Relaxed structures: amorphous Co68P16Y16

A learned potential made each cell by melting and quenching, and DFT then relaxed it at 0 K.

A cell of the glass, with its volume free (Co68P16Y16), relaxed in r2SCAN:
100
Lattice="11.1522 0 0 0 11.1522 0 0 0 11.1522" pbc="T T T"
Co 0.303 6.646 0.003
P 7.225 7.555 0.014
Co 8.892 4.1 0.475
Y 3.782 9.734 0.579
Co 5.067 6.971 0.681
Co 2.606 7.187 0.816
P 3.477 2.173 0.908
Co 1.818 0.717 1.013
Co 11.112 4.387 1.008
Co 9.248 8.309 1.122
Co 0.792 8.613 1.129
Y 6.044 0.928 1.329
Co 8.841 1.228 1.54
Co 10.692 10.664 1.451
Co 6.679 9.07 1.557
Co 7.544 6.379 1.793
Co 10.03 6.179 1.901
Co 10.79 2.217 2.12
Co 1.798 3.083 2.141
P 8.536 10.267 2.068
Co 1.211 6.111 2.405
P 1.683 10.175 2.467
Co 4.32 3.339 2.608
Co 5.673 5.19 2.594
Co 3.591 6.014 2.619
Co 3.556 0.816 2.73
Co 5.322 7.823 2.978
Co 2.855 8.282 2.968
Y 8.016 3.597 3.137
Co 1.219 0.903 3.346
Co 10.904 4.357 3.344
Co 4.963 10.105 3.416
Y 10.951 8.353 3.673
Co 7.156 11.072 3.741
Co 7.888 8.757 3.752
Co 2.286 4.472 3.923
P 7.117 6.619 3.902
Co 9.187 6.09 3.979
Y 9.853 0.561 4.204
Co 5.395 1.464 4.158
P 0.784 2.711 4.408
Co 3.064 2.307 4.514
Co 5.296 3.807 4.646
Co 2.501 10.245 4.55
Co 5.004 6.13 4.69
Co 2.558 6.691 4.74
Co 4.16 8.554 5.021
Co 0.468 5.654 5.186
P 4.051 0.36 5.569
Co 6.417 7.951 5.572
P 9.319 4.673 5.654
Co 7.313 5.41 5.677
Co 5.975 10.346 5.675
Co 10.289 2.809 5.845
Co 1.621 8.521 5.848
Co 8.291 9.962 5.837
Co 3.477 4.823 5.901
Y 7.282 2.182 6.185
Co 10.876 9.842 6.227
Y 1.438 0.834 6.438
Co 1.575 3.65 6.391
Co 4.183 2.577 6.504
Y 9.373 7.331 6.452
Co 4.407 6.946 6.766
Co 9.672 0.505 7.034
Co 5.547 4.686 6.995
Co 10.809 4.8 7.424
P 6.699 6.633 7.427
Co 5.105 0.565 7.52
Co 6.7 9.001 7.704
Co 7.47 0 7.755
Y 1.861 6.346 7.853
Y 3.525 9.413 7.851
Co 10.867 2.362 8.002
P 0.462 8.683 7.971
Co 9.3 9.381 8.134
Co 3.564 4.2 8.348
P 5.389 2.976 8.394
Y 8.285 4.457 8.556
P 1.419 3.637 8.68
Co 0.093 10.829 8.684
Co 8.818 1.622 8.798
Co 5.077 6.199 8.957
Co 10.39 6.955 9.011
Co 8.013 7.563 9.084
Co 6.547 1.525 9.417
Y 3.228 1.453 9.472
P 5.401 10.747 9.558
Co 10.904 4.754 9.789
Co 1.654 8.429 9.925
Co 5.727 8.551 9.929
P 3.683 7.469 10.029
Co 10.478 8.925 10.344
Y 8.146 10.383 10.421
P 1.188 10.562 10.572
Y 10.948 1.911 10.666
Co 9.058 6.218 10.83
P 8.021 2.212 10.889
Y 6.004 4.27 11.081
Y 2.612 4.707 11.075

A cell of the glass, with its volume free (Co68P16Y16), relaxed in r2SCAN:
100
Lattice="11.1754 0 0 0 11.1754 0 0 0 11.1754" pbc="T T T"
Y 7.248 10.684 0.034
Co 3.524 2.827 0.136
P 1.505 8.801 0.108
P 7.37 7.642 0.227
Y 10.42 6.998 0.322
Co 9.661 1.547 0.846
Co 9.469 4.062 0.839
Co 3.301 5.332 0.808
Y 1.3 0.87 0.891
Co 5.612 1.867 1.047
Co 5.873 5.985 0.983
P 9.972 10.605 1.3
Co 3.019 10 1.404
Co 8.789 8.843 1.593
P 7.629 1.628 1.689
Co 2.24 7.463 1.744
Co 0.916 5.373 1.792
P 4.933 11.035 1.754
Co 7.125 3.886 1.851
Co 0.492 9.453 1.924
Co 2.312 3.525 2.003
Co 0.001 3.045 2.119
Co 4.707 3.858 2.085
P 4.334 6.774 2.308
Co 3.551 1.473 2.498
Y 6.116 8.824 2.669
Y 8.148 6.362 2.838
Co 8.515 11.156 2.927
Co 8.963 2.654 3.024
Co 10.169 4.845 3.019
Co 10.696 0.898 3.166
Co 2.921 5.504 3.335
P 2.395 9.054 3.286
Co 1.575 11.046 3.559
Co 1.444 2.159 3.706
P 8.766 9.013 3.761
Co 4.032 10.465 3.807
Y 6.114 1.56 4.074
Y 0.332 7.437 4.062
Co 3.406 3.341 4.175
Co 1.073 4.55 4.172
Y 5.577 5.118 4.453
Co 10.592 3.034 4.742
Co 8.168 3.99 4.728
Co 10.412 10.244 4.731
Co 3.093 1.104 4.962
Co 9.17 1.255 5.029
Co 6.854 8.03 5.201
P 5.774 10.029 5.206
Co 9.929 5.481 5.255
Y 3.918 7.782 5.278
Co 7.962 10.363 5.431
Co 1.944 9.826 5.575
Co 0.648 0.797 5.676
P 7.904 6.194 5.748
Co 9.169 8.105 5.752
Co 2.98 5.081 5.864
Co 1.613 2.911 5.969
Co 4.333 2.807 6.254
Co 4.068 10.705 6.417
P 6.572 3.395 6.453
Co 0.717 4.993 6.538
P 10.715 6.963 6.777
Co 11.124 9.226 6.868
Co 1.659 7.373 6.978
Co 9.963 0.447 7.088
Co 6.176 6.483 7.088
Y 9.45 3.559 7.247
Co 2.871 1.348 7.279
P 8.801 9.715 7.459
Y 7.046 0.992 7.61
Co 4.851 4.652 7.563
Y 5.988 9.003 7.796
Co 1.406 10.768 7.791
Co 3.077 9.107 7.868
Co 0.489 1.862 8.026
Co 2.469 3.608 7.956
Co 3.946 6.866 8.037
P 2.066 5.722 8.419
Y 8.504 7.076 8.574
Co 4.355 0.011 8.744
Co 11.092 6.128 8.73
Co 6.82 3.912 8.827
Co 4.258 2.598 8.976
Co 1.111 8.342 9.104
Co 2.198 1.368 9.478
Co 5.818 6.04 9.469
Co 9.76 2.225 9.683
Co 3.749 4.955 9.729
Y 10.547 10.55 9.677
P 9.563 4.749 9.781
Co 2.471 10.25 9.91
P 5.869 1.619 10.01
Y 0.932 3.882 10.407
Co 1.9 6.574 10.529
Co 7.676 2.707 10.796
Y 4.322 8.09 10.791
Co 7.676 5.263 10.853
Co 3.978 0.545 10.983
Co 5.556 3.968 10.954

A cell of the glass, with its volume free (Co68P16Y16), relaxed in r2SCAN:
100
Lattice="11.1877 0 0 0 11.1877 0 0 0 11.1877" pbc="T T T"
Co 5.753 2.622 0.283
Co 1.741 4.103 0.284
Co 2.89 8.895 0.377
Co 8.105 3.177 0.623
Co 6.35 0.245 0.705
Co 0.765 1.583 0.673
P 4.223 7.041 0.68
Co 9.651 9.169 0.68
Co 5.596 8.835 0.888
Co 8.818 5.309 0.981
Co 10.52 3.613 1.086
Co 7.991 7.484 1.067
Co 4.004 4.32 1.241
P 7.557 9.693 1.2
Co 3.009 1.966 1.278
Co 4.196 11.01 1.269
Co 10.367 6.967 1.568
Co 1.97 10.787 1.626
Co 0.84 8.767 1.776
Co 10.832 10.834 1.932
Co 6.008 6.602 2.01
Co 6.436 4.209 2.096
Co 7.352 1.838 2.299
Co 9.788 1.795 2.338
Co 4.966 2.008 2.414
Y 1.924 6.161 2.41
Co 1.46 3.413 2.528
Co 8.609 10.934 2.615
P 0.925 1.259 2.994
Co 8.607 3.784 2.973
Co 10.664 4.95 3.007
Y 3.791 8.691 3.136
Co 9.96 8.868 3.148
Co 8.388 6.282 3.208
Co 7.418 8.603 3.174
P 3.611 3.672 3.346
Co 3.097 0.436 3.453
Co 4.854 5.502 3.72
Y 6.056 10.924 3.723
Co 1.245 9.909 3.886
Co 6.081 3.189 4.144
P 10.394 6.867 4.077
Co 10.889 2.827 4.21
Co 10.455 0.091 4.303
P 6.402 7.047 4.252
Co 4.335 1.891 4.749
Co 8.719 9.947 4.846
Co 1.953 3.06 4.878
Co 7.293 4.869 4.997
Co 9.575 4.576 5.116
Y 8.322 1.822 5.192
P 3.572 6.604 5.237
Co 1.21 0.895 5.29
Co 10.891 8.647 5.442
Co 3.805 4.37 5.538
Co 2.326 8.31 5.664
Co 3.25 10.776 5.679
Y 0.837 5.797 6.049
Co 5.657 6.124 6.127
Y 8.428 7.377 6.216
Co 5.347 0.496 6.319
P 1.198 10.047 6.295
P 7.29 10.42 6.454
Co 3.205 1.803 6.669
Y 4.997 8.88 6.665
Y 5.826 3.268 7.17
P 2.58 3.744 7.243
Co 8.695 4.137 7.157
Y 0.008 2.684 7.275
Y 9.968 10.745 7.419
Co 1.816 0.385 7.805
Co 10.726 7.911 7.954
Co 7.06 0.621 8.108
P 8.594 2.106 8.061
Y 3.584 6.099 8.073
P 6.147 6.96 8.218
Co 4.217 0.264 8.344
Co 10.268 5.519 8.329
Co 7.941 5.757 8.528
Y 2.164 9.069 8.782
Co 1.393 4.534 8.88
P 0.95 6.588 9.074
P 0.696 0.996 9.581
Co 7.185 2.833 9.631
Y 7.281 9.132 9.595
Y 3.292 2.609 9.748
P 10.089 9.198 9.684
P 5.836 0.973 9.836
Co 4.655 7.891 9.799
Co 9.159 4.155 9.952
Co 0.087 3.108 10.122
Co 9.287 6.91 10.23
Co 4.639 10.197 10.259
Co 2.592 0.098 10.542
Y 6.23 5.443 10.629
Co 2.511 6.288 10.709
Y 9.19 0.802 10.756
Co 11.121 5.485 10.865
Co 0.435 7.87 10.862
Co 0.46 10.338 10.886

A cell of the glass, with its volume free (Co68P16Y16), relaxed in r2SCAN:
100
Lattice="11.1711 0 0 0 11.1711 0 0 0 11.1711" pbc="T T T"
P 4.993 2.332 0.128
Co 1.78 4.061 0.095
Y 6.947 6.193 0.342
Co 10.847 9.736 0.32
Co 7.006 1.2 0.375
P 3.001 5.954 0.591
Y 5.976 9.561 0.75
Co 1.664 10.883 0.994
Co 8.698 10.541 1.094
Co 10.811 0.668 1.452
Co 3.568 3.326 1.55
Co 1.461 2.143 1.565
Co 10.656 3.374 1.591
P 8.888 4.72 1.576
Y 10.252 7.229 1.753
Co 8.842 1.805 1.927
Y 2.785 8.492 1.921
Co 4.491 5.951 2.19
Y 6.483 3.185 2.327
Y 3.947 0.734 2.407
Co 7.951 8.845 2.624
Co 7.207 0.147 2.707
Co 0.208 9.69 2.703
Y 1.498 5.274 2.761
P 5.946 7.464 2.919
Co 7.923 6.242 2.992
Co 9.597 10.997 3.395
P 3.986 4.163 3.485
Co 1.072 0.544 3.585
Co 9.709 4.526 3.627
Co 10.594 2.216 3.728
Co 2.031 2.794 3.715
Co 5.821 9.589 3.651
P 0.906 7.882 4.054
Co 9.496 8.085 4.2
Co 8.19 1.617 4.253
Co 5.849 0.689 4.574
Y 6.171 5.205 4.745
Co 1.989 9.793 4.664
P 4.139 10.295 4.842
Co 8.066 10.155 4.927
P 0.464 4.109 4.971
Y 3.835 7.567 5.049
Co 7.12 7.897 4.984
P 8.792 6.132 5.054
Co 10.967 6.203 5.121
Co 10.81 9.652 5.113
Co 2.868 0.862 5.291
P 6.482 2.602 5.507
Co 9.99 0.698 5.645
Co 0.881 2.146 5.794
Y 3.407 3.643 6.099
Co 5.943 9.992 6.14
Y 9.109 3.413 6.323
Co 1.025 11.084 6.428
Co 7.5 0.791 6.475
Co 9.111 8.135 6.595
Co 5.105 1.399 6.88
Co 5.087 6.139 6.981
Co 7.631 6.098 6.972
P 10.274 10.162 7.183
Co 0.842 4.72 7.253
Co 9.964 5.838 7.295
P 2.868 6.164 7.295
Co 6.302 8.017 7.323
Co 6.204 3.8 7.467
Co 7.889 9.813 7.523
Co 2.543 1.549 7.571
Y 0.707 7.862 7.627
Y 3.56 10.26 7.722
Co 0.096 2.372 7.936
Co 9.233 0.674 8.143
P 6.168 11.072 8.207
Co 4.283 4.693 8.636
Co 8.163 4.511 8.733
Co 7.213 1.818 8.916
Co 4.392 2.392 8.853
Co 6.344 5.961 8.923
Co 8.786 7.116 8.876
P 9.395 2.649 9.144
Co 1.936 3.115 9.122
Co 9.618 9.502 9.168
Co 2.142 5.369 9.259
Y 0.741 0.129 9.352
Co 6.932 8.365 9.49
Y 4.051 7.469 9.615
Co 7.624 10.683 9.864
Co 6.306 3.654 9.999
Co 5.148 0.411 10.116
Y 10.532 5.05 10.097
P 10.616 7.845 10.231
Co 1.723 9.031 10.412
Co 9.315 0.937 10.677
Co 0.103 2.428 10.655
Co 2.862 1.689 10.758
P 3.384 10.397 10.846
Co 4.461 4.61 10.904
Co 1.282 6.858 10.931
Co 8.418 3.211 11.095
Co 8.57 8.567 11.083
